Relaxed surfaces of Tc3N (P-6m2)

Miller indices refer to the conventional cell with roughly a = 2.8 Å, c = 7.0 Å. A slab's termination, or an adsorbate's site, needn't be the most stable one. Unless it was free, the lattice is the bulk crystal's, which may come from another functional.

A (0001) slab (4 N and 12 Tc atoms), relaxed in r2SCAN:
16
Lattice="2.7973 0 0 0 4.845 0 0 0 28.5066" pbc="T T F"
N 0 0.135 7.579
Tc 1.399 4.016 8.531
Tc 0 1.68 8.654
Tc 0 0 10.707
Tc 1.399 2.344 10.779
Tc 1.399 4.007 12.85
Tc 0 1.577 12.887
N 0 4.814 14.219
N 1.399 2.392 14.287
Tc 1.399 4 15.62
Tc 0 1.585 15.657
Tc 0 4.766 17.727
Tc 1.399 2.422 17.799
Tc 1.399 4.103 19.852
Tc 0 1.593 19.976
N 1.399 2.557 20.927

A (0001) slab with N added as an adsorbate (17 N and 48 Tc atoms), relaxed in r2SCAN with the first 36 atoms held:
65
Lattice="5.5945 4.845 0 -5.5945 4.845 0 0 0 28.5066" pbc="T T F"
N 0 0.135 6.329
N -2.797 4.98 6.329
N 0 4.98 6.329
N 2.797 4.98 6.329
Tc -4.196 4.016 7.281
Tc -1.399 4.016 7.281
Tc 1.399 4.016 7.281
Tc 4.196 4.016 7.281
Tc 0 1.68 7.404
Tc -2.797 6.525 7.404
Tc 0 6.525 7.404
Tc 2.797 6.525 7.404
Tc 0 0 9.457
Tc -1.399 2.344 9.529
Tc 1.399 2.344 9.529
Tc -2.797 4.845 9.457
Tc 0 4.845 9.457
Tc 2.797 4.845 9.457
Tc -1.399 7.189 9.529
Tc 1.399 7.189 9.529
Tc 0 1.577 11.637
Tc -4.196 4.007 11.6
Tc -1.399 4.007 11.6
Tc 1.399 4.007 11.6
Tc 4.196 4.007 11.6
Tc -2.797 6.422 11.637
Tc 0 6.422 11.637
Tc 2.797 6.422 11.637
N -1.399 2.392 13.037
N 1.399 2.392 13.037
N -2.797 4.814 12.969
N 0 4.814 12.969
N 2.797 4.814 12.969
N -1.399 7.237 13.037
N 1.399 7.237 13.037
N 0 9.659 12.969
Tc 0 1.585 14.403
Tc -4.193 4.002 14.364
Tc -1.392 4.004 14.377
Tc 1.392 4.004 14.377
Tc 4.193 4.002 14.364
Tc -2.794 6.434 14.401
Tc 0 6.422 14.41
Tc 2.794 6.434 14.401
Tc -2.794 4.793 16.445
Tc 2.794 4.793 16.445
Tc -1.392 2.402 16.55
Tc 1.392 2.402 16.55
Tc 0 4.783 16.527
Tc -1.412 7.249 16.519
Tc 1.412 7.249 16.519
Tc 0 9.611 16.468
Tc -4.154 4.111 18.588
Tc 4.153 4.111 18.588
Tc 0 1.535 18.735
Tc -1.457 4.025 18.671
Tc 1.457 4.025 18.671
Tc -2.768 6.432 18.694
Tc 2.768 6.432 18.694
Tc 0 6.432 18.831
N -1.432 2.374 19.705
N 1.432 2.374 19.705
N 0 4.779 19.696
N -1.4 7.497 19.709
N 1.4 7.497 19.71

A (0001) slab with O added as an adsorbate (16 N, 1 O and 48 Tc atoms), relaxed in r2SCAN with the first 36 atoms held:
65
Lattice="5.5945 4.845 0 -5.5945 4.845 0 0 0 28.5066" pbc="T T F"
N 0 0.135 6.329
N -2.797 4.98 6.329
N 0 4.98 6.329
N 2.797 4.98 6.329
Tc -4.196 4.016 7.281
Tc -1.399 4.016 7.281
Tc 1.399 4.016 7.281
Tc 4.196 4.016 7.281
Tc 0 1.68 7.404
Tc -2.797 6.525 7.404
Tc 0 6.525 7.404
Tc 2.797 6.525 7.404
Tc 0 0 9.457
Tc -1.399 2.344 9.529
Tc 1.399 2.344 9.529
Tc -2.797 4.845 9.457
Tc 0 4.845 9.457
Tc 2.797 4.845 9.457
Tc -1.399 7.189 9.529
Tc 1.399 7.189 9.529
Tc 0 1.577 11.637
Tc -4.196 4.007 11.6
Tc -1.399 4.007 11.6
Tc 1.399 4.007 11.6
Tc 4.196 4.007 11.6
Tc -2.797 6.422 11.637
Tc 0 6.422 11.637
Tc 2.797 6.422 11.637
N -1.399 2.392 13.037
N 1.399 2.392 13.037
N -2.797 4.814 12.969
N 0 4.814 12.969
N 2.797 4.814 12.969
N -1.399 7.237 13.037
N 1.399 7.237 13.037
N 0 9.659 12.969
Tc 0 1.589 14.402
Tc -4.194 4.003 14.368
Tc -1.395 4.003 14.376
Tc 1.395 4.003 14.376
Tc 4.194 4.003 14.368
Tc -2.799 6.43 14.397
Tc 0 6.426 14.409
Tc 2.799 6.43 14.397
Tc -2.793 4.786 16.457
Tc 0 4.786 16.525
Tc 2.793 4.786 16.457
Tc -1.414 7.274 16.519
Tc 1.414 7.274 16.519
Tc 0 9.624 16.463
Tc -1.392 2.417 16.558
Tc 1.392 2.417 16.558
Tc -4.164 4.05 18.607
Tc 4.164 4.05 18.607
Tc 0 1.514 18.726
Tc -1.451 4.043 18.678
Tc 1.451 4.043 18.678
Tc -2.799 6.423 18.71
Tc 2.799 6.423 18.71
Tc 0 6.459 18.707
N -1.405 2.412 19.71
N 1.405 2.412 19.71
N -1.416 7.379 19.711
N 1.416 7.379 19.711
O 0 4.81 19.817
